Relaxed structures: amorphous Si83Mg17 oxynitride with 50% N

A learned potential made each cell by melting and quenching, and DFT then relaxed it at 0 K.

A cell of the glass, with its volume free (Mg7N30O30Si34), relaxed in r2SCAN+rVV10:
101
Lattice="10.7699 0 0 0 10.7699 0 0 0 10.7699" pbc="T T T"
N 1.583 9.92 0.043
Si 9.772 4.487 0.227
O 7.127 5.528 0.212
O 5.812 3.281 0.316
N 4.396 5.48 0.363
N 2.824 7.895 0.579
Si 1.108 8.289 0.57
N 8.564 3.363 0.653
Si 4.287 3.739 0.671
N 0.492 3.941 0.788
N 9.644 6.113 0.797
Si 0.926 0.514 0.903
Si 7.103 4.076 0.967
O 10.172 0.146 1.058
Mg 8.909 1.511 1.364
Si 3.712 6.674 1.39
N 8.176 8.388 1.473
Si 9.379 7.32 1.914
N 0.281 8.028 2.088
O 4.972 7.324 2.167
N 1.896 0.929 2.306
N 4.124 3.058 2.255
N 2.437 6.237 2.398
N 6.713 4.458 2.606
O 10.025 2.12 2.843
Mg 10.679 3.887 2.945
Mg 6.854 7.635 2.877
O 6.153 9.527 2.996
Si 2.734 2.338 3.058
O 8.681 6.533 3.176
Si 1.49 7.451 3.182
Si 5.219 3.903 3.298
Mg 4.436 8.789 3.25
O 8.238 0.458 3.399
N 1.796 3.598 3.683
Si 2.472 5.142 3.738
Si 7.826 5.226 3.804
N 2.38 9.045 3.837
Si 1.825 10.759 3.774
Si 9.653 1.138 3.999
N 4.181 5.084 4.015
Si 7.095 10.234 4.064
N 3.228 1.181 4.43
N 9.037 4.238 4.41
N 5.689 2.823 4.514
N 1.274 6.278 4.478
N 0.278 0.163 4.569
N 6.716 6.101 4.745
O 7.928 9.085 4.844
O 6.004 0.206 5.027
Si 5.057 6.119 5.046
Si 4.918 1.396 5.084
N 4.394 7.656 5.133
Si 3.064 8.565 5.445
O 10.049 7.645 5.497
N 9.324 1.675 5.619
Si 9.003 3.371 5.835
Si 0.642 6.908 5.943
Si 5.885 3.456 6.096
Si 8.802 8.519 6.121
Si 10.338 0.38 6.198
O 3.498 9.995 6.207
Mg 2.419 1.335 6.421
N 1.835 8.042 6.442
N 5.115 4.983 6.482
O 7.467 3.705 6.574
N 4.994 2.079 6.698
O 9.513 9.874 6.76
O 10.108 3.905 6.926
Mg 7.124 5.97 6.904
O 7.978 7.616 7.097
O 0.728 0.784 7.225
N 0.792 6.157 7.5
Si 3.788 10.006 7.821
Si 2.162 7.285 7.938
Si 4.497 5.086 8.048
Si 0.079 4.715 8.126
O 3.297 6.144 8.245
O 5.364 9.811 8.194
N 3.251 0.82 8.28
Si 4.532 1.961 8.336
O 4.293 3.576 8.622
N 2.883 8.796 8.696
O 1.182 3.703 8.836
O 5.811 5.763 8.776
Mg 1.365 0.282 8.971
O 5.686 1.351 9.327
N 9.753 5.179 9.321
O 8.614 7.858 9.648
Si 5.739 10.522 9.631
Si 9.745 6.751 9.996
O 0.423 7.604 10.003
O 7.147 10.072 10.262
O 1.077 1.588 10.393
Si 1.414 3.225 10.409
Si 5.817 6.18 10.369
O 6.065 7.779 10.428
Si 3.143 9.225 10.376
O 4.464 10.129 10.622
O 3.01 3.123 10.693
Si 7.554 8.523 10.718

A cell of the glass, with its volume free (Mg7N30O30Si34), relaxed in r2SCAN+rVV10:
101
Lattice="10.69 0 0 0 10.69 0 0 0 10.69" pbc="T T T"
O 10.502 7.751 0.059
O 7.846 9.591 0.188
Si 3.126 4.262 0.53
O 3.925 5.728 0.637
N 1.406 4.175 0.685
Si 0.845 8.882 0.8
Si 9.773 1.019 0.959
Si 8.881 3.636 1.04
N 0.102 10.437 1.256
O 7.409 3.112 1.419
N 9.893 4.991 1.549
O 4.389 9.604 1.487
Mg 8.569 6.647 1.635
N 10.041 2.489 1.685
Si 7.933 9.61 1.828
O 8.309 0.645 1.908
Mg 3.765 1.445 1.903
O 3.461 3.456 1.923
Si 0.445 3.748 2.098
Si 4.206 6.187 2.207
O 8.98 8.481 2.302
O 5.633 1.293 2.364
Si 7.106 1.833 2.396
O 2.64 6.463 2.507
N 1.243 8.634 2.452
Si 5.205 9.09 2.818
Si 0.781 10.263 2.837
O 1.883 0.855 3.025
N 5.098 7.403 2.963
N 6.787 9.535 3.017
N 5.09 4.944 3.096
O 7.582 6.376 3.386
Si 1.721 7.369 3.465
N 1.039 3.471 3.641
Si 3.821 3.935 3.671
O 7.351 2.226 3.92
Si 6.056 6.154 3.9
O 0.624 6.275 4.034
Mg 8.041 8.157 4.115
Si 1.997 2.068 4.242
N 3.693 2.302 4.162
O 4.508 9.805 4.236
N 0.045 10.156 4.305
Mg 5.334 1.089 4.518
Si 1.242 4.872 4.703
N 2.919 4.941 4.741
N 2.327 8.167 4.898
Si 1.173 9.457 5.343
Si 7.669 2.383 5.543
Si 3.629 9.186 5.496
N 5.883 6.195 5.577
Mg 9.242 10.574 5.623
N 9.269 1.931 5.727
N 1.328 1.905 5.829
O 7.292 3.929 5.876
O 8.17 8.842 5.972
N 0.291 4.513 6.105
Mg 3.877 6.087 6.066
N 2.52 10.312 6.085
N 6.531 1.29 6.212
Si 10.579 2.781 6.271
O 0.048 9.162 6.475
Si 6.339 4.972 6.655
O 4.559 8.593 6.685
Si 2.05 0.946 7.048
O 4.86 4.336 7.152
Si 8.194 8.42 7.542
O 2.39 4.709 7.664
Si 0.777 4.539 7.774
Si 6.637 1.465 7.884
O 3.133 1.677 7.944
N 10.676 2.996 8.036
Si 0.144 9.6 8.022
O 0.967 0.275 8.135
O 6.999 5.257 8.131
O 7.96 2.414 8.165
Si 5.031 8.016 8.195
N 4.072 6.561 8.341
N 9.039 7.057 8.258
N 6.724 7.907 8.303
Si 3.877 4.829 8.381
N 9.175 9.672 8.376
O 0.87 8.185 8.507
O 6.905 0.097 8.748
O 5.465 2.123 8.743
Si 9.319 2.575 9.013
Si 7.552 6.502 9.018
N 0.516 5.648 9.187
Si 10.434 7.168 9.178
Si 3.967 1.997 9.326
Mg 2.653 7.566 9.408
O 4.422 9.02 9.374
Si 8.255 10.476 9.564
N 3.709 3.709 9.718
N 9.213 1.141 10.048
N 9.307 3.863 10.104
N 3.692 0.903 10.57
Si 0.011 4.78 10.58
O 7.691 6.344 10.593
N 2.223 9.059 10.609
Si 3.68 9.898 10.656

A cell of the glass, with its volume free (Mg7N30O30Si34), relaxed in r2SCAN+rVV10:
101
Lattice="10.6951 0 0 0 10.6951 0 0 0 10.6951" pbc="T T T"
O 1.157 2.661 0.061
O 1.049 9.355 0.109
Si 0.839 6.063 0.211
Mg 2.233 1.021 0.379
N 6.252 9.833 0.636
Si 4.646 9.982 0.6
Si 8.775 7.009 0.778
N 8.189 2.429 0.931
Si 0.461 3.817 1.02
Si 7.598 4.084 1.021
N 10.48 7.181 0.997
O 5.993 4.315 1.335
N 1.64 5.018 1.3
O 8.355 5.504 1.394
Si 0.551 8.593 1.506
O 8.023 8.135 1.657
Mg 7.714 10.408 1.847
O 2.096 8.24 2.049
O 2.018 0.269 2.14
O 4.273 9.773 2.245
Si 9.071 2.481 2.45
N 10.503 3.214 2.376
O 3.902 5.64 2.503
Si 2.682 9.613 2.658
Si 5.295 4.888 2.794
Si 2.345 5.28 2.816
O 9.144 0.837 2.875
N 10.435 9.149 2.867
O 6.463 1.027 3.011
N 7.844 3.436 3.3
Mg 7.261 7.605 3.401
N 6.381 5.858 3.556
N 5.035 3.411 3.698
Si 10.141 10.512 3.709
Si 6.458 2.437 3.828
N 1.41 6.217 3.897
Mg 5.203 10.573 3.934
N 2.353 3.915 3.976
Mg 10.515 7.336 4.023
Si 7.805 5.123 4.07
O 8.836 6.39 4.053
O 2.668 9.549 4.299
Si 3.624 3.023 4.608
N 0.569 0.688 4.709
O 6.613 9.233 4.707
N 3.691 1.241 4.788
Si 1.327 4.925 4.943
Si 2.216 0.288 4.985
N 9.18 10.119 5.222
O 6.381 1.926 5.391
O 10.631 4.274 5.494
O 7.66 4.58 5.589
Si 7.609 9.642 5.929
Si 10.132 0.737 6.045
O 0.336 7.957 5.982
O 9.521 2.172 6.431
N 3.352 3.115 6.395
O 1.982 5.383 6.447
Si 9.93 8.962 6.548
Si 3.656 1.44 6.636
N 2.42 0.26 6.676
Mg 2.161 7.494 6.781
O 7.298 0.217 6.886
Si 10.207 3.618 6.919
Si 6.479 1.662 7.011
N 8.365 8.388 6.964
Si 7.542 4.621 7.158
N 10.508 10.386 7.328
Si 2.374 4.072 7.408
O 6.859 3.179 7.56
N 4.941 1.193 7.7
O 6.936 6.058 7.714
N 9.13 4.598 7.814
N 0.893 3.279 7.877
N 3.815 7.386 7.932
Si 1.396 10.515 7.958
Si 7.641 7.463 8.328
O 1.678 8.95 8.327
O 3.034 4.687 8.727
N 6.505 8.645 8.913
Si 3.403 6.212 9.147
N 1.596 0.886 9.173
Si 0.626 2.226 9.241
Si 4.879 7.936 9.201
O 9.666 2.017 9.33
N 6.847 1.07 9.39
Si 5.162 1.599 9.424
Si 9.057 5.115 9.455
O 4.85 3.086 9.709
N 8.604 6.821 9.658
N 1.919 6.858 9.872
Si 2.16 8.554 9.859
Si 7.028 10.039 9.895
O 7.651 4.338 10.025
Mg 5.616 4.715 10.065
N 4.82 6.455 10.065
Si 8.366 1.496 10.173
N 3.794 9.018 10.173
N 10.444 4.803 10.377
O 8.589 10.527 10.504
O 4.259 0.812 10.663

A cell of the glass, with its volume free (Mg7N30O30Si34), relaxed in r2SCAN+rVV10:
101
Lattice="10.7029 0 0 0 10.7029 0 0 0 10.7029" pbc="T T T"
Si 1.739 10.203 0.09
O 0.604 2.175 0.712
N 10.194 4.563 0.839
Si 0.395 6.072 0.913
N 2.037 5.607 0.96
Si 2.132 1.983 1.217
O 8.122 2.926 1.281
N 8.507 8.714 1.328
N 2.296 0.283 1.517
N 5.191 1.125 1.479
O 6.48 5.755 1.474
Si 9.227 3.862 2.095
O 4.242 4.749 2.107
N 10.593 6.98 2.211
Si 2.579 4.755 2.274
Si 9.834 8.463 2.3
O 0.317 9.635 2.329
N 2.162 3.091 2.537
Si 5.415 5.725 2.696
Si 5.966 1.293 2.847
O 4.666 7.19 2.754
Mg 7.306 9.239 2.815
O 7.597 0.951 3.025
Si 1.668 10.291 2.967
N 8.478 4.957 3.105
N 10.01 2.676 3.219
Si 0.992 2.545 3.667
O 2.175 5.534 3.673
N 5.5 9.563 3.698
Si 4.303 8.376 3.818
N 8.96 8.479 3.84
Mg 9.536 6.472 3.857
N 2.637 9.041 3.94
N 1.364 0.903 4.046
Si 8.755 1.762 4.01
N 5.233 1.612 4.359
N 5.938 5.312 4.361
Si 7.661 4.624 4.496
N 7.698 2.927 4.851
N 9.473 0.539 4.955
Si 5.46 10.659 4.957
O 1.351 3.425 5.068
Si 1.851 4.973 5.136
Si 9.351 9.478 5.099
Si 0.425 0.466 5.432
N 4.46 7.562 5.375
Si 1.844 8.819 5.467
N 0.343 9.429 5.453
O 6.918 0.389 5.576
Si 6.476 2.01 5.603
O 8.55 5.604 5.591
Si 4.823 5.916 5.59
O 0.572 5.845 5.76
O 3.376 5.008 5.851
O 4.468 10.189 6.171
O 8.585 8.983 6.431
Si 9.83 5.336 6.636
O 1.077 1.073 6.743
Si 4.18 8.657 6.7
O 9.982 3.823 6.934
N 2.495 8.676 6.997
N 5.916 2.393 7.12
O 5.337 5.694 7.171
Mg 0.835 2.883 7.438
Mg 4.465 3.706 7.482
O 9.658 6.419 7.841
Si 8.417 9.787 7.821
O 2.931 2.46 7.914
O 9.475 0.309 7.986
Mg 2.519 0.512 8.049
N 5.163 8.269 8.039
N 6.871 10.422 7.988
Si 6.112 1.243 8.333
Si 4.865 6.661 8.476
O 3.314 6.572 8.845
Mg 1.81 7.741 8.979
Si 5.736 9.6 8.954
N 4.698 0.317 9.148
N 8.681 8.662 9.114
N 1.199 3.807 9.275
O 4.068 4.201 9.331
Si 9.358 7.112 9.293
Si 2.763 3.241 9.369
Si 9.979 0.809 9.477
N 0.928 0.249 9.558
N 9.472 2.49 9.653
N 6.686 1.73 9.872
O 5.645 6.313 9.863
O 7.209 4.218 9.965
O 0.132 6.939 10.076
O 8.293 6.427 10.282
Si 7.909 2.782 10.354
Si 0.053 3.372 10.408
O 2.369 8.807 10.48
O 8.984 0.128 10.571
Mg 3.677 5.646 10.58
Si 6.955 5.644 10.624
Si 8.131 9.43 10.621
N 6.383 9.652 10.561
Si 5.665 0.609 10.699
O 3.099 2.329 10.687

A cell of the glass, with its volume free (Mg7N30O30Si34), relaxed in r2SCAN+rVV10:
101
Lattice="10.8485 0 0 0 10.8485 0 0 0 10.8485" pbc="T T T"
O 4.997 1.397 0.195
O 5.209 6.683 0.292
Si 10.694 9.087 0.284
N 9.337 10.212 0.306
Mg 10.668 5.929 0.645
N 9.959 2.185 0.699
O 7.557 3.59 0.828
N 6.719 9.077 0.776
Si 4.516 2.831 0.863
Si 6.615 7.361 0.886
Si 9.1 3.715 0.977
N 2.768 7.512 1.041
Si 2.06 9.163 1.143
O 1.522 5.09 1.215
O 2.993 2.39 1.403
N 3.095 10.319 1.722
O 0.531 8.96 1.823
Mg 1.055 3.218 1.967
Mg 5.109 10.101 1.97
Si 2.313 6.164 2.115
Mg 8.135 10.088 2.063
O 6.666 0.499 2.229
O 5.47 2.995 2.215
N 9.947 4.549 2.183
Si 2.9 1.006 2.389
N 6.475 6.994 2.575
O 3.408 5.239 2.927
N 1.401 1.454 3.12
Si 5.966 1.672 3.074
O 1.395 6.676 3.378
N 4.324 1.088 3.454
Si 9.287 4.927 3.691
Si 6.613 8.301 3.718
N 7.614 4.61 3.838
N 8.128 9.127 3.785
O 5.297 9.21 3.844
Si 6.572 5.909 3.931
N 9.623 6.58 4.228
N 7.136 1.806 4.414
Si 3.811 4.751 4.42
Si 1.038 0.621 4.489
O 5.304 5.212 4.599
Si 0.424 6.711 4.672
Mg 8.525 0.014 4.88
N 9.562 3.642 4.945
Si 8.592 7.816 4.905
Si 7.816 3.334 4.973
N 6.999 7.189 5.025
N 10.529 10.704 4.998
Si 3.824 1.483 5.05
N 3.483 3.174 5.054
O 0.647 8.122 5.414
N 2.411 0.451 5.491
O 0.519 5.42 5.685
O 3.002 5.432 5.712
Mg 4.923 9.777 5.673
N 4.978 0.926 6.117
Si 6.568 1.394 6.144
Si 10.663 9.369 6.081
Si 10.668 4.02 6.193
Si 2.707 3.958 6.391
N 9.05 8.703 6.362
N 7.017 3.1 6.488
N 7.583 0.136 6.694
N 1.188 3.102 6.675
Si 2.239 10.635 7.09
O 5.967 8.913 7.297
O 3.533 9.605 7.284
O 0.83 9.845 7.279
Si 7.696 9.43 7.361
O 9.838 4.1 7.579
N 3.173 3.655 8.016
Si 6.456 3.655 7.966
O 2.308 0.981 8.175
Si 1.902 2.548 8.185
O 5.39 4.874 8.168
O 9.028 6.397 8.418
Si 4.753 9.332 8.382
O 5.899 2.297 8.66
Si 9.105 4.841 8.789
O 7.627 4.197 8.957
N 8.03 8.897 8.998
Si 4.055 4.59 9.143
O 5.276 10.653 9.09
O 9.829 1.576 9.167
O 3.273 6.001 9.47
O 4.154 8.41 9.544
O 1.253 2.836 9.642
Si 8.727 7.388 9.698
Si 5.922 1.126 9.753
Si 10.553 2.794 10.008
N 7.482 0.648 10.205
N 9.896 4.366 10.239
Si 7.684 9.793 10.404
Si 3.789 7.14 10.512
N 10.168 7.644 10.537
O 1.322 9.582 10.532
Si 9.123 0.976 10.562
N 4.629 4.02 10.598
Mg 6.525 4.867 10.68
N 7.71 6.549 10.761

A cell of the glass, with its volume free (Mg7N30O30Si34), relaxed in r2SCAN+rVV10:
101
Lattice="10.7868 0 0 0 10.7868 0 0 0 10.7868" pbc="T T T"
Si 5.181 1.66 0.037
N 5.618 3.392 0.144
O 9.28 10.674 0.177
O 5.198 8.159 0.525
Mg 6.653 6.998 0.63
O 2.49 2.073 0.792
O 10.516 2.298 0.853
Mg 0.007 6.368 0.92
N 2.523 9.365 0.886
N 3.462 4.769 1.03
Si 3.707 8.048 0.973
O 7.944 3.032 1.176
O 7.222 9.805 1.196
O 5.193 0.901 1.4
Si 5.112 4.369 1.461
Si 1.097 1.886 1.624
Si 2.998 3.326 1.753
Si 9.848 10.661 1.801
Si 9.284 2.614 1.875
N 0.725 0.267 2.046
N 6.129 5.539 2.06
O 9.639 9.118 2.254
Si 1.99 9.962 2.389
O 4.456 3.178 2.539
O 9.775 3.977 2.539
N 9.01 1.135 2.7
O 1.522 5.812 2.721
O 9.818 6.459 2.741
N 3.679 7.646 2.725
Si 6.966 9.289 2.714
N 1.655 3.08 2.796
N 7.511 7.672 2.913
O 5.466 9.654 3.034
Mg 4.724 1.171 3.189
O 1.219 8.559 3.241
Si 9.208 7.933 3.311
Si 2.223 7.133 3.355
Si 6.759 6.173 3.5
N 3.117 10.361 3.572
Si 9.573 5.052 3.715
Si 1.496 4.461 3.751
Si 4.182 8.99 3.752
O 7.819 9.987 3.91
Si 8.262 0.746 4.244
N 8.012 5.155 4.251
O 6.747 1.435 4.438
N 0.078 4.592 4.731
N 2.884 4.648 4.792
N 9.852 8.157 4.837
N 1.884 7.11 5.017
Si 0.701 8.316 4.989
N 6.055 6.292 5.13
N 4.214 1.879 5.169
N 4.435 8.715 5.372
N 9.272 0.714 5.554
Si 3.225 3.164 5.641
Si 7.103 4.993 5.711
Mg 3.552 10.631 5.652
Si 5.852 1.994 5.752
O 6.324 3.557 5.801
O 1.659 2.734 5.991
Si 2.524 5.898 5.998
Si 5.161 7.409 6.155
O 1.014 9.346 6.201
Si 0.535 3.935 6.294
Mg 9.448 9.558 6.266
N 3.905 6.338 6.899
Si 9.708 1.392 7.049
O 1.364 5.208 6.957
N 5.782 1.058 7.178
N 10.144 3.14 7.179
O 3.868 3.586 7.156
N 7.982 5.023 7.181
O 2.63 0.257 7.292
O 6.238 7.967 7.293
Si 1.278 10.262 7.617
O 8.908 8.528 7.813
N 10.575 0.181 7.892
Mg 3.907 1.583 7.931
N 8.267 1.825 7.901
Si 8.625 3.524 7.913
Si 4.176 5.027 7.986
Si 6.954 0.823 8.359
Si 7.404 8.299 8.418
O 5.673 5.124 8.528
Si 7.263 5.491 8.718
O 1.454 9.229 8.927
N 7.239 9.965 9.098
O 3.124 4.904 9.169
Mg 9.998 9.435 9.294
N 8.034 4.091 9.459
N 7.453 6.973 9.516
O 4.185 1.275 9.696
N 6.907 1.377 10.126
Si 1.64 8.502 10.423
Si 7.227 3.089 10.545
Si 2.494 5.444 10.558
Si 7.605 10.614 10.648
N 2.68 7.152 10.669
O 0.076 8.133 10.715
O 0.963 5.061 10.759
